Relaxed structures: amorphous Ge46As16Se38

A learned potential made each cell by melting and quenching, and DFT then relaxed it at 0 K.

A cell of the glass, with its volume free (16 As, 46 Ge and 38 Se atoms), relaxed in r2SCAN+rVV10:
100
Lattice="13.8036 0 0 0 13.8036 0 0 0 13.8036" pbc="T T T"
Se 11.079 11.887 0.153
Se 6.534 12.404 0.195
Se 10.736 4.129 0.289
As 6.892 8.835 0.865
As 8.063 6.676 1.083
Se 13.093 1.42 1.229
Ge 4.688 7.831 1.217
As 2.9 13.48 1.205
Ge 12.931 12.735 1.265
Se 0.417 4.926 1.444
Ge 2.979 9.481 1.802
As 6.028 3.06 1.93
Ge 9.35 11.986 1.932
As 9.373 0.939 1.996
Ge 13.27 9.294 2.246
Ge 5.86 11.94 2.455
Ge 6.591 5.394 2.608
As 3.476 11.682 2.814
Se 11.65 7.561 2.868
Ge 11.437 1.95 2.963
Se 1.859 2.514 3.101
Se 4.472 6.399 3.104
Se 1.51 8.203 3.142
Se 6.897 9.845 3.129
Ge 12.921 5.633 3.306
As 7.743 2.047 3.408
Ge 12.67 12.265 3.713
Ge 3.975 3.33 3.927
Se 10.584 11.241 3.916
Ge 6.356 0.092 3.99
Se 11.188 4.066 3.995
Se 7.873 5.393 4.596
As 12.538 0.69 4.767
As 0.924 5.615 5.024
Se 0.607 11.351 4.953
Ge 1.069 1.655 5.162
As 4.791 1.408 5.383
Se 7.889 12.744 5.413
As 2.838 0.049 5.852
Ge 3.614 4.931 5.914
Ge 6.098 5.279 6.184
Se 11.844 8.33 6.333
As 2.13 9.075 6.362
Ge 0.484 3.653 6.511
Ge 0.247 7.421 6.591
Se 8.876 2.945 6.906
As 6.194 7.602 6.978
Ge 11.749 1.12 7.091
Ge 3.713 7.259 7.142
Ge 13.183 11.476 7.199
As 11.963 3.608 7.317
Se 4.958 10.772 7.387
Ge 7.458 13.478 7.629
Ge 6.722 3.481 7.737
Se 8.943 10.097 7.806
Se 13.643 0.065 8.102
Se 2.224 3.968 8.123
Ge 3.198 0.585 8.248
Ge 9.515 0.952 8.243
Ge 5.657 1.251 8.209
Se 1.473 10.385 8.393
Ge 7.011 11.246 8.574
Ge 11.763 7.836 8.677
Se 13.798 6.627 8.843
Ge 3.4 11.972 8.763
Se 9.626 6.617 8.973
Ge 10.333 11.597 9.24
Ge 5.987 7.053 9.361
Se 3.607 6.93 9.514
Se 12.288 3.317 9.695
Ge 1.723 2.04 9.796
Se 6.688 4.681 9.858
Se 11.921 9.793 10.045
Ge 9.94 2.635 10.081
Se 6.74 0.857 10.472
Ge 9.328 8.727 10.766
Ge 9.06 5.069 10.853
As 6.596 10.796 10.939
Se 3.75 3.129 11.22
As 6.846 8.302 11.277
Ge 3.413 12.015 11.272
Se 8.888 11.344 11.42
Se 1.171 13.044 11.523
Se 1.173 5.166 11.828
Se 3.214 9.685 11.773
Se 10.421 1.097 12.038
Ge 5.388 1.681 12.22
Ge 11.227 5.941 12.176
Ge 6.967 5.895 12.75
Ge 12.384 2.613 12.833
Se 10.204 7.915 13.007
Se 4.342 6.432 13.067
Ge 4.511 13.332 13.137
Ge 6.848 3.312 13.429
Ge 2.852 4.245 13.382
Ge 13.458 6.175 13.353
Se 13.511 8.687 13.456
Ge 1.75 9.906 13.589
Ge 9.123 2.33 13.691
Ge 1.168 12.27 13.767

A cell of the glass, with its volume free (16 As, 46 Ge and 38 Se atoms), relaxed in r2SCAN+rVV10:
100
Lattice="13.771 0 0 0 13.771 0 0 0 13.771" pbc="T T T"
Se 3.822 7.243 0.014
Ge 4.754 9.536 0.182
As 12.338 10.491 0.501
Se 13.434 6.905 0.619
Ge 11.409 8.172 0.733
As 2.278 1.603 0.825
Se 6.502 3.411 0.849
Se 9.339 13.073 0.889
Ge 12.988 4.522 0.976
As 4.972 12.429 1.449
Se 1.056 13.436 1.571
Se 10.671 4.444 1.681
Ge 8.326 9.387 2.256
As 7.474 1.794 2.441
Se 1.78 9.855 2.429
Se 6.271 8.082 2.521
Ge 2.77 12.051 2.506
Se 10.161 7.883 2.729
Se 11.873 11.316 2.703
Se 3.769 4.438 2.809
Ge 1.816 6.322 2.776
Ge 5.415 0.52 3.007
Ge 3.397 2.018 3.015
Ge 13.397 3.413 3.198
Ge 11.077 2.303 3.262
Se 8.228 4.97 3.695
Ge 13.718 10.311 3.927
Se 13.428 5.682 4.04
Ge 6.578 6.526 4.364
Se 8.562 12.972 4.395
Ge 1.391 2.204 4.48
As 6.982 3.09 4.517
Ge 8.336 10.56 4.538
Se 3.093 12.637 4.813
Se 2.916 7.286 4.922
Se 13.402 0.45 4.999
Se 5.848 10.733 5.026
Ge 6.268 13.195 5.032
Ge 4.451 5.305 5.082
Ge 0.871 12.13 5.364
As 11.005 7.706 5.509
Se 10.853 3.196 5.577
Ge 13.31 8.51 5.605
Ge 0.911 6.337 6.168
Ge 8.689 2.361 6.266
As 7.751 7.629 6.278
Se 1.56 3.473 6.492
Ge 9.519 9.544 6.624
Se 5.743 0.715 6.838
Se 10.612 12.699 7.043
As 11.398 5.972 7.223
Ge 12.711 13.593 7.43
Ge 3.769 4.269 7.463
Ge 5.666 10.218 7.516
Se 5.77 7.84 7.618
Ge 8.963 5.939 7.664
Ge 13.548 9.698 7.75
As 0.789 11.947 7.786
Se 7.679 3.986 7.855
Ge 9.077 0.533 8.054
As 3.447 10.808 8.343
Se 2.874 0.979 8.614
As 12.787 1.947 8.553
Se 7.56 11.035 8.551
As 2.355 6.128 8.781
Se 11.49 9.757 8.97
Ge 11.363 7.375 9.262
As 0.26 5.034 9.422
Ge 1.102 8.345 9.39
Ge 6.812 13.285 9.394
As 10.513 2.083 9.496
Ge 4.212 12.903 9.467
Se 9.019 7.04 9.776
Ge 0.954 1.313 10.048
Ge 4.442 3.76 10.274
Ge 3.318 9.108 10.307
Se 6.265 2.161 10.741
Se 5.719 5.888 10.74
As 13.306 6.987 10.777
Se 10.944 12.16 11.107
Ge 1.089 3.493 11.161
Ge 3.398 6.513 11.245
Ge 10.323 0.642 11.463
Se 0.781 13.223 11.511
Se 10.896 4.538 11.736
Se 7.08 12.221 11.746
Ge 3.15 12.753 11.695
Se 6.531 8.901 12.22
As 3.07 4.16 12.346
Se 2.836 10.439 12.387
Ge 12.829 3.467 12.538
Ge 8.201 0.246 12.782
Se 9.838 7.608 12.82
Ge 6.184 1.631 13.05
Se 11.803 1.395 13.326
Ge 6.232 6.537 13.265
Ge 10.212 11.352 13.25
Ge 9.758 3.123 13.513
Ge 8.544 9.524 13.454
Ge 4.139 0.278 13.582

A cell of the glass, with its volume free (16 As, 46 Ge and 38 Se atoms), relaxed in r2SCAN+rVV10:
100
Lattice="13.7389 0 0 0 13.7389 0 0 0 13.7389" pbc="T T T"
Ge 9.538 9.869 0.013
Se 12.129 9.841 0.094
Se 3.53 13.681 0.164
Ge 3.411 7.142 0.666
Ge 10.356 5.844 0.778
Se 10.672 2.268 0.996
Ge 5.857 7.666 0.967
Se 2.438 9.302 0.999
Se 6.22 10.024 1.092
Ge 5.452 1.182 1.196
Se 4.955 3.561 1.214
Ge 8.798 3.921 1.374
Ge 2.555 3.327 1.537
As 1.722 5.648 1.633
Ge 13.329 8.174 1.681
Ge 13.018 2.631 1.823
Ge 2.231 12.268 1.944
Ge 9.197 8.634 2.234
Se 11.652 12.457 2.375
Se 7.469 6.893 2.557
Se 11.057 7.168 2.683
Ge 12.67 0.695 3.407
Se 4.236 12.032 3.379
As 12.818 4.513 3.462
Ge 5.612 0.263 3.554
Se 13.693 9.714 3.625
Ge 2.126 2.285 3.736
Se 4.32 8.416 3.666
Se 8.957 4.003 3.836
Ge 1.224 13.727 3.803
Se 8.281 13.329 3.944
Ge 5.982 3.974 4.102
Ge 2.072 5.984 4.06
Ge 10.239 11.995 4.198
Se 9.367 9.634 4.445
As 4.437 6.267 4.649
Se 4.305 2.123 4.727
Ge 6.8 10.162 4.754
Ge 11.039 3.661 4.911
As 0.901 3.989 5.031
Ge 0.98 8.045 4.972
As 11.546 1.333 5.506
Se 1.808 12.587 5.839
Se 12.859 6.903 6.038
Ge 7.613 12.206 6.028
Se 7.039 3.259 6.43
As 11.293 12.311 6.414
As 13.658 1.87 6.637
As 2.46 9.213 6.584
Ge 4.249 7.479 6.752
As 11.679 9.951 6.82
Ge 8.472 7.398 6.853
As 10.72 4.832 7.043
Se 6.338 8.823 6.967
Se 5.54 12.909 6.967
Ge 0.218 13.112 7.606
As 9.296 13.189 7.56
Se 3.386 2.47 7.77
Ge 12.414 3.419 8.121
Ge 8.816 3.75 8.279
Ge 9.835 9.2 8.256
Ge 5.621 2.933 8.355
Ge 13.263 7.145 8.358
Ge 13.422 10.714 8.368
Se 3.798 6.319 8.763
As 1.34 8.854 8.771
Se 7.95 6.133 8.995
Ge 6.167 11.782 9.031
Ge 8.707 11.425 9.132
Se 0.183 4.986 9.241
Ge 5.758 5.149 9.411
Se 1.964 13.175 9.5
As 7.156 1.491 9.622
Se 11.562 1.747 9.63
Ge 1.832 2.03 9.612
Ge 4.769 9.707 9.579
Se 11.221 7.648 9.675
As 5.48 13.644 10.481
Se 12.583 11.128 10.639
Se 6.92 9 10.982
Ge 13.258 2.591 11.196
Se 9.301 12.431 11.258
Se 3.247 2.79 11.451
Se 9.299 4.199 11.627
Ge 1.005 12.214 11.627
Ge 7.309 2.845 11.731
Ge 13.081 8.874 11.672
Se 3.882 10.908 11.666
As 5.747 4.89 11.87
Se 3.058 7.005 12.048
Ge 7.125 12.961 12.105
Ge 2.05 9.224 12.319
Ge 6.951 7.03 12.541
Ge 11.337 3.323 12.621
Ge 6.115 10.707 12.588
Se 0.072 0.644 12.781
Se 9.383 7.475 12.812
Ge 2.142 1.833 13.308
Se 12.353 5.433 13.331
As 7.549 1.16 13.613

A cell of the glass, with its volume free (16 As, 46 Ge and 38 Se atoms), relaxed in r2SCAN+rVV10:
100
Lattice="13.6544 0 0 0 13.6544 0 0 0 13.6544" pbc="T T T"
Se 3.963 3.186 0.302
As 12.706 6.129 0.446
Se 2.773 6.574 0.491
Ge 4.044 9.676 0.547
As 8.603 8.114 0.594
Ge 11.078 8.271 0.773
Ge 0.156 11.816 0.904
As 0.148 3.836 1.156
Se 1.533 9.641 1.215
Se 1.488 0.946 1.72
Se 11.42 1.159 1.789
As 9.115 4.288 1.991
Ge 5.204 13.336 1.965
Ge 7.527 0.822 2.099
Ge 9.679 13.198 2.209
Se 5.736 6.834 2.362
Ge 8.159 6.597 2.494
Ge 4.26 3.854 2.67
As 4.824 11.003 2.702
Se 7.17 10.39 2.766
Ge 3.612 1.399 2.948
Ge 12.526 6.391 2.859
As 1.725 4.249 3.046
Ge 13.258 0.451 3.159
Se 11.412 8.484 3.226
As 11.249 4.286 3.352
Se 13.376 11.778 3.372
As 7.638 2.939 3.51
As 1.259 6.557 3.652
Se 10.171 11.91 4.192
Ge 4.78 6.327 4.61
Ge 8.857 7.457 4.713
Ge 7.917 11.413 4.793
Se 12.93 1.783 5.099
As 9.314 1.865 5.056
Ge 1.415 2.797 5.076
Se 2.979 1.007 5.242
Se 6.223 13.092 5.22
Ge 10.453 5.558 5.282
Se 7.062 5.596 5.428
Ge 2.742 9.653 5.424
Se 5.054 8.599 5.632
Ge 0.74 6.274 6.01
Ge 7.478 1.04 6.474
As 12.133 9.254 6.639
Ge 9.754 3.606 6.739
Ge 12.097 6.719 6.672
Se 1.56 4.213 6.944
Se 7.947 10.39 6.938
As 5.965 2.854 7.127
Se 3.42 11.291 7.167
Se 0.241 13.083 7.214
Se 1.881 8.011 7.294
Ge 11.528 12.826 7.577
Ge 7.165 6.454 7.751
As 9.489 7.108 7.818
Ge 10.008 9.486 7.898
Se 11.264 2.082 8.09
Ge 5.282 8.094 8.142
Ge 7.808 4.093 8.26
Ge 1.36 11.316 8.33
Se 4.133 5.815 8.411
Se 2.622 1.437 8.591
Ge 0.075 9.126 8.575
Se 8.345 13.451 8.559
Se 12.554 5.632 8.79
Ge 4.924 1.672 8.965
Ge 9.723 1.49 9.853
Ge 10.604 6.457 9.851
Ge 6.255 13.412 9.905
Se 11.765 11.894 10.006
Se 5.501 11.173 10.149
Ge 9.732 10.287 10.274
As 8.252 3.355 10.566
Ge 5.919 5.226 10.615
Ge 3.411 6.263 10.685
Se 2.907 8.671 10.703
Ge 2.395 2.359 10.841
Se 7.123 7.707 10.773
Se 1.844 12.094 10.807
As 1.461 4.716 11.025
Se 4.821 2.743 11.09
Se 11.143 8.38 11.159
Ge 0.499 9.319 11.186
Ge 11.001 0.02 11.517
Se 12.849 1.533 11.634
As 10.002 4.829 11.567
Ge 3.936 11.335 12.031
Ge 6.935 13.567 12.318
Ge 1.311 0.459 12.368
Ge 8.341 6.476 12.461
Ge 5.059 7.244 12.67
Se 7.85 11.438 12.877
Se 6.507 5.103 13.176
Se 4.642 13.567 13.168
Ge 0.8 7.745 13.276
Ge 2.031 4.43 13.386
Se 7.99 1.671 13.513
Se 11.668 10.592 13.603
Ge 9.987 12.345 13.55

A cell of the glass, with its volume free (16 As, 46 Ge and 38 Se atoms), relaxed in r2SCAN+rVV10:
100
Lattice="13.7834 0 0 0 13.7834 0 0 0 13.7834" pbc="T T T"
Ge 4.963 10.333 0.047
Ge 11.588 13.479 0.141
Ge 1.403 11.378 0.311
Se 4.056 0.384 0.426
Ge 10.635 8.962 0.392
Se 7.614 12.584 0.385
Se 12.017 5.202 0.528
As 5.818 4.863 0.602
As 2.793 9.386 0.69
Ge 9.33 0.559 0.835
Se 3.709 3.942 1.279
Se 5.384 7.187 1.27
Se 8.344 9.228 1.291
Ge 5.275 12.308 1.527
Se 0.501 1.745 1.837
Ge 11.507 7.161 1.923
Ge 12.998 13.536 2.178
Ge 7.733 6.929 2.289
Se 13.726 7.952 2.514
Ge 0.993 11.915 2.739
Ge 11.544 4.077 2.811
Se 9.17 1.11 3.145
Se 10.869 10.447 3.276
Ge 3.633 13.244 3.353
Ge 4.361 3.354 3.505
Se 0.151 4.851 3.468
Ge 13.261 10.077 3.529
Se 5.574 1.257 3.743
Se 6.414 4.637 3.803
Se 10.388 6.053 3.761
Ge 11.335 0.367 3.912
As 6.726 10.749 3.971
Ge 0.63 2.623 4.079
As 6.965 8.331 4.404
Se 3.285 9.18 4.7
Ge 2.103 5.795 4.971
Ge 4.456 11.296 4.954
Ge 10.574 12.074 4.993
As 12.384 2.004 5.426
As 2.727 3.285 5.378
As 9.051 8.306 5.711
Ge 8.199 11.701 5.72
Ge 5.01 8.126 5.958
As 13.723 9.889 5.999
Ge 6.415 4.997 6.145
Se 1.987 13.386 6.054
Ge 4.921 1.138 6.258
Ge 8.594 1.834 6.259
As 12.313 7.861 6.376
Ge 13.463 0.073 6.575
As 12.168 11.622 6.809
Se 4.357 5.985 6.874
Ge 0.453 6.313 6.933
Se 7.231 13.54 6.897
Se 9.983 4.638 7.012
Ge 8.34 6.311 6.997
Se 6.505 2.914 7.364
As 8.368 9.925 7.447
Se 4.634 11.531 7.465
Ge 5.854 9.473 7.868
Se 10.283 1.395 8.1
Se 13.129 4.535 8.061
Ge 1.316 3.074 8.349
Ge 2.184 10.823 8.294
Ge 10.632 10.416 8.464
Ge 2.2 13.363 8.604
Se 1.56 7.659 8.742
As 11.454 8.055 8.707
Se 0.033 0.83 8.876
Se 3.969 1.027 9.203
Ge 8.842 4.168 9.24
Se 7.974 6.59 9.294
Se 5.159 8.434 9.901
Ge 13.489 8.644 9.895
Ge 2.977 5.245 9.965
Ge 9.462 0.506 10.152
Se 13.719 11.092 10.151
Ge 3.327 9.888 10.364
Se 7.111 0.825 10.54
Se 5.176 3.96 10.564
Ge 10.134 11.846 10.552
Se 1.355 3.47 10.837
Se 7.938 10.821 10.817
Se 10.877 4.403 10.958
Ge 3.512 2.193 11.42
Ge 10.399 2.186 11.754
As 4.396 11.646 11.831
Ge 6.739 12.628 11.764
Se 10.307 7.829 12.048
Ge 5.529 5.89 12.073
Ge 2.307 8.528 12.235
Se 3.011 6.207 12.336
As 13.641 8.096 12.286
Se 12.511 1.401 12.53
Ge 13.388 10.558 12.525
As 2.592 13.114 12.66
As 11.033 11.311 12.877
Ge 9.804 5.599 12.997
Ge 6.733 8.542 13.215
Se 8.826 2.593 13.535

A cell of the glass, with its volume free (16 As, 46 Ge and 38 Se atoms), relaxed in r2SCAN+rVV10:
100
Lattice="13.8564 0 0 0 13.8564 0 0 0 13.8564" pbc="T T T"
Ge 4.712 13.626 0.565
Se 11.432 1.614 0.699
Ge 11.001 11.962 0.894
Ge 9.358 3.323 1.06
As 2.963 9.908 1.192
Se 7.236 5.274 1.284
Ge 7.025 7.847 1.312
Se 6.428 1.166 1.365
Ge 12.958 3.636 1.41
Se 10.585 9.673 1.407
Se 3.413 5.216 1.544
Ge 1.845 12.114 1.689
Ge 7.998 13.241 1.767
Se 13.704 7.396 1.93
Ge 11.269 0.07 2.507
Ge 1.228 5.196 2.464
Se 3.31 13.782 2.485
Se 10.833 4.831 2.579
Se 7.048 11.098 2.595
Se 5.072 8.109 2.861
Ge 1.293 9.125 2.889
Se 0.339 2.503 3.196
Ge 9.105 9.996 3.214
Se 0.17 11.248 3.17
Se 8.839 7.626 3.551
As 9.145 0.067 3.837
As 8.187 2.361 3.778
As 13.143 0.526 4.074
Ge 10.209 3.52 4.489
Se 4.992 3.683 4.592
As 11.836 8.802 4.716
Ge 1.98 5.945 4.759
As 10.675 10.941 4.87
Ge 6.151 7.545 4.967
As 2.015 8.358 5.097
Se 3.736 11.425 5.274
Ge 11.764 1.96 5.509
Ge 4.344 5.788 5.637
Ge 10.029 7.423 5.728
Ge 6.789 2.776 5.829
Ge 5.398 9.816 6.138
Se 7.175 11.648 6.215
Ge 13.756 8.807 6.259
Ge 9.932 5.015 6.44
As 13.442 12.405 6.465
Ge 0.607 5.252 6.656
As 1.42 0.29 6.763
Ge 9.26 10.633 6.848
As 10.096 0.819 6.983
Ge 12.994 3.366 7.077
Se 5.752 1.143 7.208
Se 7.615 4.725 7.28
Ge 2.846 11.139 7.447
Se 8.772 8.405 7.482
Se 13.077 6.972 7.583
As 0.457 10.631 7.916
Se 4.422 5.555 8.073
Ge 11.745 13.211 8.109
Ge 7.464 13.411 8.16
As 11.272 4.474 8.439
Se 4.407 9.644 8.4
Ge 0.249 1.694 8.453
Se 2.9 13.28 8.497
Ge 2.192 5.027 8.575
Se 10.353 11.378 8.808
Ge 10.039 2.403 8.912
Se 2.269 2.685 9.402
Ge 7.815 3.359 9.431
Ge 5.96 12.327 9.942
Ge 5.577 2.192 10.083
Ge 12.853 0.302 10.177
Se 1.503 6.442 10.323
Ge 0.44 11.835 10.265
Ge 6.758 8.173 10.562
Se 7.533 10.579 10.834
Se 10.828 1.494 10.931
Ge 13.514 4.888 10.956
Se 9.204 7.282 10.979
Se 7.051 0.404 11.075
Ge 8.408 5.016 11.278
As 2.298 10.338 11.255
Se 12.318 10.816 11.329
Ge 1.312 1.548 11.603
Ge 4.081 12.032 11.646
Se 12.617 7.011 12.128
Se 3.678 0.556 12.309
Se 5.076 3.516 12.493
Se 10.297 4.381 12.708
Se 5.605 7.548 12.794
Ge 6.552 5.295 12.885
Se 0.967 3.62 12.952
Ge 3.027 5.253 12.959
Ge 10.36 6.847 13.348
As 1.2 9.719 13.342
Ge 7.695 10.655 13.419
Ge 0.843 7.18 13.475
Ge 13.074 11.404 13.473
As 9.072 12.875 13.464
As 5.206 11.361 13.705
Se 0.628 13.307 13.846
